Relaxed surfaces of Mo3I7BrHg2 (P-1)

Miller indices refer to the conventional cell with roughly a = 12.3 Å, b = 11.2 Å, c = 9.7 Å, alpha = 61.0°, beta = 98.2°, gamma = 129.4°. A slab's termination, or an adsorbate's site, needn't be the most stable one. Unless it was free, the lattice is the bulk crystal's, which may come from another functional.

A (112) slab (6 Br, 12 Hg, 42 I and 18 Mo atoms), relaxed in r2SCAN+rVV10 with the first 50 atoms held:
78
Lattice="11.0364 0 0 2.0718 19.6681 0 0 0 30.6968" pbc="T T F"
I 8.26 7.427 11.649
Mo 11.153 11.206 11.804
Hg 6.589 16.272 11.836
I 4.819 0.45 12.245
Mo 8.702 12.116 12.2
I 2.762 12.152 12.525
I 11.917 8.658 12.596
Hg 4.35 17.341 12.706
Mo 9.321 9.638 12.944
I 10.802 4.906 13.137
I 8.442 1.622 13.25
Br 9.467 17.634 13.212
I 6.726 10.573 13.441
Br 7.773 14.229 13.478
I 4.366 7.289 13.553
Mo 5.847 2.557 13.746
Hg 1.854 14.522 13.984
I 3.251 3.537 14.094
I 1.37 0.044 14.165
I 10.349 11.745 14.445
Mo 6.466 0.079 14.49
Mo 4.015 0.989 14.886
Hg 10.651 15.591 14.854
I 6.908 4.768 15.041
I 4.48 14.722 15.304
I 9.078 8.094 15.393
I 6.649 18.048 15.656
Mo 7.47 2.159 15.811
Hg 2.906 7.225 15.843
Mo 5.02 3.069 16.207
I 3.208 11.072 16.252
I 10.115 3.105 16.532
I 10.306 19.279 16.602
Hg 11.704 8.294 16.713
Mo 5.639 0.591 16.951
I 9.191 15.527 17.144
Br 5.785 8.587 17.219
I 6.831 12.244 17.256
I 3.043 1.526 17.447
Br 4.09 5.182 17.485
I 2.755 17.91 17.56
Mo 4.236 13.179 17.753
Hg 9.207 5.475 17.991
I 1.64 14.158 18.101
I 10.796 10.665 18.171
I 6.666 2.698 18.452
Mo 4.855 10.7 18.497
Hg 6.969 6.544 18.861
Mo 2.404 11.61 18.892
I 5.297 15.389 19.048
I 9.65 13.046 7.347
I 8.483 9.457 8.268
Br 11.098 7.023 9.194
I 12.116 10.67 9.248
I 7.944 16.477 9.545
Mo 9.516 11.593 9.724
I 5.045 8.933 10.034
I 6.902 12.559 10.103
Mo 10.147 9.119 10.477
Hg 4.052 6.184 10.619
Mo 7.689 10.012 10.881
I 10.572 13.819 11.025
Hg 1.554 5.558 11.175
I 6.12 4.049 11.253
I 7.437 18.767 19.444
Hg 12.003 17.258 19.522
I 2.985 8.997 19.672
Mo 5.868 12.804 19.816
Hg 9.506 16.632 20.078
Mo 3.41 13.697 20.22
I 6.655 10.258 20.594
I 8.512 13.883 20.662
Mo 4.041 11.224 20.973
I 5.614 6.339 21.152
I 1.441 12.146 21.448
Br 2.46 15.793 21.503
I 5.074 13.36 22.429
I 3.907 9.77 23.35

A (112) slab (10 Br, 20 Hg, 70 I and 30 Mo atoms), relaxed in r2SCAN+rVV10 with the first 50 atoms held:
130
Lattice="11.0364 0 0 2.0718 19.6681 0 0 0 38.7103" pbc="T T F"
I 6.649 18.048 15.656
Mo 7.47 2.159 15.811
Hg 2.906 7.225 15.843
Mo 5.02 3.069 16.207
I 3.208 11.072 16.252
I 10.115 3.105 16.532
I 10.306 19.279 16.602
Hg 11.704 8.294 16.713
Mo 5.639 0.591 16.951
I 9.191 15.527 17.144
Br 5.785 8.587 17.219
I 6.831 12.244 17.256
I 3.043 1.526 17.447
Br 4.09 5.182 17.485
I 2.755 17.91 17.56
Mo 4.236 13.179 17.753
Hg 9.207 5.475 17.991
I 1.64 14.158 18.101
I 10.796 10.665 18.171
I 6.666 2.698 18.452
Mo 4.855 10.7 18.497
Hg 6.969 6.544 18.861
Mo 2.404 11.61 18.892
I 5.297 15.389 19.048
I 0.797 5.675 19.31
I 7.467 18.715 19.4
I 2.966 9.001 19.663
Mo 5.859 12.78 19.818
Hg 12.331 17.847 19.85
Mo 3.409 13.69 20.214
I 10.562 2.025 20.258
I 8.504 13.726 20.539
I 6.624 10.232 20.609
Hg 10.093 18.915 20.719
Mo 4.028 11.212 20.957
I 5.508 6.48 21.151
Br 4.174 19.209 21.226
I 3.149 3.197 21.263
I 1.432 12.147 21.454
Br 2.479 15.803 21.492
I 10.109 8.863 21.567
Mo 0.553 4.132 21.76
Hg 7.597 16.096 21.998
I 8.994 5.111 22.108
I 7.113 1.618 22.178
Mo 1.172 1.653 22.503
I 5.056 13.319 22.459
Mo 9.758 2.563 22.899
Hg 5.358 17.165 22.867
I 1.615 6.342 23.055
I 9.582 12.977 7.241
I 8.515 9.37 8.214
Br 11.225 7.047 9.153
I 12.111 10.705 9.165
I 7.781 16.348 9.387
Mo 9.488 11.557 9.636
I 5.084 8.912 10.009
I 6.856 12.46 10.006
Mo 10.195 9.11 10.42
Hg 4.149 6.279 10.85
Mo 7.708 9.944 10.817
I 10.479 13.828 10.922
Hg 1.653 5.554 11.137
I 6.143 4.054 11.268
I 8.355 7.367 11.598
Mo 11.128 11.24 11.713
Hg 6.483 16.177 11.695
Mo 8.655 12.083 12.108
I 4.83 0.449 12.241
I 2.767 12.278 12.354
I 0.948 8.728 12.575
I 10.763 4.517 12.734
Mo 9.348 9.632 12.875
Hg 4.57 17.397 13.043
Br 9.541 17.642 13.209
I 8.432 1.607 13.256
I 6.742 10.527 13.379
Br 7.67 14.21 13.375
Mo 5.854 2.563 13.741
I 4.621 7.457 13.744
Hg 1.804 14.459 13.948
I 1.31 0.082 14.088
I 3.263 3.56 14.093
I 10.323 11.781 14.363
Mo 6.471 0.079 14.486
Mo 4.013 0.998 14.877
Hg 10.668 15.618 14.865
I 6.923 4.759 15.05
I 9.128 8.065 15.35
I 4.454 14.711 15.32
I 3.81 9.68 23.391
I 10.172 16.325 23.361
I 12.378 19.631 23.661
Mo 2.179 3.724 23.834
Hg 8.632 8.773 23.845
Mo 10.757 4.643 24.224
I 8.977 12.61 24.348
I 2.929 1.162 24.617
I 4.882 4.64 24.623
Hg 6.46 9.932 24.762
Mo 0.337 2.159 24.969
I 3.643 16.933 24.966
Br 11.63 10.18 25.336
I 1.522 13.864 25.331
I 8.796 3.116 25.454
Br 9.759 6.748 25.501
Hg 3.693 6.993 25.667
Mo 9.952 14.759 25.835
I 6.465 0.206 25.977
I 7.315 15.663 26.136
I 5.497 12.113 26.357
I 1.361 4.273 26.47
Mo 10.645 12.308 26.602
Hg 1.781 8.214 27.016
Mo 8.172 13.15 26.998
I 10.945 17.024 27.112
I 11.085 0.668 27.443
Hg 6.611 18.837 27.574
I 8.821 10.563 27.789
Mo 11.592 14.446 27.893
Hg 4.115 18.112 27.861
Mo 9.105 15.28 28.29
I 1.408 11.93 28.704
I 3.179 15.479 28.701
Mo 9.812 12.833 29.074
I 11.519 8.043 29.323
I 7.189 13.686 29.545
Br 8.075 17.344 29.558
I 10.785 15.02 30.497
I 9.718 11.414 31.47

A (101) slab (4 Br, 8 Hg, 28 I and 12 Mo atoms), relaxed in r2SCAN+rVV10 with the first 30 atoms held:
52
Lattice="11.0364 0 0 -1.6109 11.3517 0 0 0 30.8878" pbc="T T F"
Mo 6.466 2.6 11.697
Mo 4.015 3.591 11.746
Mo 7.47 5.012 12.199
Mo 5.02 6.003 12.248
I 10.115 6.151 12.54
Br 4.09 8.431 12.698
Hg 9.207 8.884 13.068
I 4.577 1.421 13.388
Hg 6.969 10.191 13.505
I 8.235 2.907 13.839
Mo 5.639 3.947 13.819
I 3.043 4.997 13.954
I 0.797 9.537 14.232
I 6.666 6.448 14.48
I 0.684 1.964 15.218
I 5.508 10.939 15.67
I -0.475 6.456 16.408
I 5.395 3.367 16.656
I 3.149 7.907 16.934
I 8.994 9.997 17.049
Mo 0.553 8.957 17.069
Hg 10.26 2.713 17.383
I 3.226 0.131 17.5
Hg 8.021 4.02 17.819
Br 2.102 4.473 18.19
I 7.113 6.753 18.348
Mo 1.172 6.901 18.639
Mo 9.758 7.892 18.688
Mo 2.177 9.313 19.142
Mo -0.274 10.304 19.191
I 6.002 5.15 7.379
I 4.269 8.996 8.188
I 4.823 2.136 9.479
I 8.44 3.609 9.999
Mo 5.846 4.65 10.112
I 3.241 5.694 10.116
Hg 2.89 9.694 10.343
I 6.893 7.184 10.555
Br 7.486 0.179 11.243
Hg 0.934 11.247 11.169
I 1.301 2.416 11.343
I 4.89 10.488 19.545
Br 0.317 1.373 19.644
Hg 5.258 1.657 19.719
I -0.701 5.719 20.333
Hg 3.301 3.21 20.545
I 2.95 7.21 20.771
Mo 0.346 8.254 20.775
I 8.788 9.295 20.889
I 1.369 10.768 21.409
I 1.923 3.908 22.7
I 0.19 7.754 23.509

A (101) slab (6 Br, 12 Hg, 42 I and 18 Mo atoms), relaxed in r2SCAN+rVV10 with the first 28 atoms held:
78
Lattice="11.0364 0 0 -1.6109 11.3517 0 0 0 37.8299" pbc="T T F"
I 0.684 1.964 15.218
I 5.508 10.939 15.67
I -0.475 6.456 16.408
I 5.395 3.367 16.656
I 3.149 7.907 16.934
I 8.994 9.997 17.049
Mo 0.553 8.957 17.069
Hg 10.26 2.713 17.383
I 3.226 0.131 17.5
Hg 8.021 4.02 17.819
Br 2.102 4.473 18.19
I 7.113 6.753 18.348
Mo 1.172 6.901 18.639
Mo 9.758 7.892 18.688
Mo 2.177 9.313 19.142
Mo -0.274 10.304 19.191
I 4.821 10.452 19.482
Br 0.407 1.38 19.64
Hg 5.525 1.833 20.011
I -0.717 5.723 20.33
Hg 3.286 3.14 20.447
I 2.941 7.208 20.781
Mo 0.345 8.248 20.761
I 8.786 9.298 20.896
I 8.151 2.487 21.174
I 1.373 10.749 21.422
I 6.426 6.266 22.16
I 1.825 3.889 22.612
I 5.889 5.124 7.349
I 4.125 8.979 8.138
I 4.796 2.099 9.493
I 8.388 3.651 9.949
Mo 5.776 4.644 10.087
I 3.156 5.645 10.107
Hg 2.76 9.651 10.306
I 6.783 7.204 10.501
Br 7.521 0.214 11.218
Hg 0.862 11.223 11.218
I 1.266 2.4 11.375
Mo 6.462 2.619 11.681
Mo 3.98 3.564 11.745
Mo 7.414 5.055 12.148
Mo 4.944 6.003 12.219
I 10.085 6.223 12.381
Br 3.993 8.436 12.634
Hg 9.163 8.89 13.098
I 4.618 1.408 13.403
Hg 6.956 10.271 13.474
I 8.239 2.985 13.814
Mo 5.62 3.97 13.795
I 3.005 4.972 13.951
I 0.784 9.524 14.252
I 6.613 6.492 14.433
I 5.321 10.713 23.397
I 0.114 7.681 23.578
I 10.54 0.881 23.878
Mo 7.925 1.883 24.034
I 5.307 2.868 24.015
I 8.928 4.445 24.427
Hg 4.978 6.934 24.356
Hg 2.771 8.315 24.732
Br 7.942 8.77 25.196
I 1.85 10.982 25.449
Mo 6.991 11.202 25.611
Mo 6.132 0.799 25.682
Mo 9.566 2.29 26.085
Mo 7.083 3.234 26.149
I 1.243 3.454 26.455
Br 6.025 5.64 26.612
Hg 0.036 5.983 26.612
I 5.151 10.001 27.329
Hg 9.175 7.554 27.524
I 10.389 0.209 27.723
Mo 7.769 1.209 27.743
I 5.157 2.203 27.881
I 8.749 3.754 28.337
I 7.809 8.226 29.692
I 7.656 0.73 30.48

A (2-10) slab (4 Br, 8 Hg, 28 I and 12 Mo atoms), relaxed in r2SCAN+rVV10 with the first 24 atoms held:
52
Lattice="9.7323 0 0 0.1098 14.7543 0 0 0 27.6704" pbc="T T F"
Hg 4.761 2.003 11.388
I 7.873 12.748 11.369
Mo 3.375 6.102 11.59
Hg 0.81 13.086 11.744
Mo 2.497 8.606 11.786
I 6.074 5.49 12.093
Mo 5.056 8.079 12.205
I 4.21 10.706 12.471
I 2.683 3.541 12.761
Br 0.597 9.894 13.087
I 4.561 14.579 13.347
I 8.209 1.257 13.553
I 3.199 7.234 14.117
I 6.956 8.666 14.324
Br 1.187 13.352 14.583
I 8.724 4.951 14.909
I 7.308 12.54 15.199
Mo 6.351 0.413 15.465
I 5.334 3.001 15.578
Hg 0.975 10.16 15.926
Mo 9.02 14.64 15.885
Mo 8.032 2.39 16.081
Hg 6.646 6.489 16.283
I 3.644 10.497 16.301
I 0.793 6.978 7.331
I 4.51 8.2 7.49
Br 6.998 5.423 8.592
I 4.978 11.984 8.755
I 3.422 4.782 9.133
Mo 2.608 7.415 9.401
I 1.606 10.009 9.526
I 9.598 2.359 9.685
Mo 5.183 6.849 9.831
Hg 6.955 2.569 10.036
Mo 4.308 9.374 10.01
I 7.03 8.878 10.38
Hg 3.079 13.142 10.437
I 0.65 6.576 11.225
I 1.025 1.916 16.445
Hg 8.438 10.103 17.234
I 4.487 14.368 17.291
Hg 4.452 5.922 17.634
Mo 7.209 13.871 17.661
Mo 6.224 1.642 17.84
I 1.81 6.133 17.985
I 0.178 13.237 18.145
Mo 8.799 1.077 18.27
I 7.985 3.71 18.537
I 6.539 11.261 18.916
Br 4.409 3.069 19.079
I 6.897 0.291 20.181
I 0.882 1.513 20.339

A (011) slab (4 Br, 8 Hg, 28 I and 12 Mo atoms), relaxed in r2SCAN+rVV10 with the first 26 atoms held:
52
Lattice="10.5577 0 0 -3.8498 10.3432 0 0 0 30.4819" pbc="T T F"
I 2.191 5.524 11.61
I 1.871 1.686 11.931
Mo 4.408 7.165 11.919
Mo 1.993 8.22 12.326
I 6.74 8.632 12.271
Mo 4.183 9.696 12.649
I 5.867 4.886 12.961
I 5.55 0.537 13.158
I -0.345 7.61 13.94
Hg 0.437 2.711 13.999
I 3.587 7.717 14.551
Br 9.034 0.717 14.673
Hg 0.242 5.027 15.227
Hg 7.028 6.286 15.255
Br 2.087 0.253 15.809
I 3.683 3.596 15.931
I 7.615 3.703 16.542
Hg 6.833 8.603 16.483
I 5.57 0.433 17.324
I 1.403 6.428 17.521
Mo 3.088 1.618 17.833
I 0.531 2.681 18.211
Mo 5.278 3.093 18.156
Mo 2.863 4.149 18.563
I 5.4 9.627 18.55
I 5.08 5.789 18.872
Br 1.863 6.261 7.809
I 3.363 9.616 7.973
I -3.248 9.647 8.501
Hg 2.009 1.952 8.794
Hg 0.39 4.013 8.875
I 4.914 2.07 9.399
I 5.259 6.453 9.367
Mo 2.787 7.628 9.855
I -1.738 5.246 10.003
I 0.224 8.672 10.227
Mo 4.969 9.107 10.187
Mo 2.538 10.156 10.587
I 8.599 1.46 10.9
I -1.328 9.853 19.582
Mo 4.732 1.157 19.895
Mo 2.302 2.206 20.295
I 7.046 2.641 20.255
I -1.549 6.067 20.479
Mo 4.483 3.685 20.627
I 2.012 4.86 21.115
I 2.356 9.243 21.083
Hg 6.88 7.3 21.607
Hg 5.262 9.361 21.688
I -0.039 1.666 21.981
I 3.907 1.697 22.508
Br 5.408 5.052 22.673
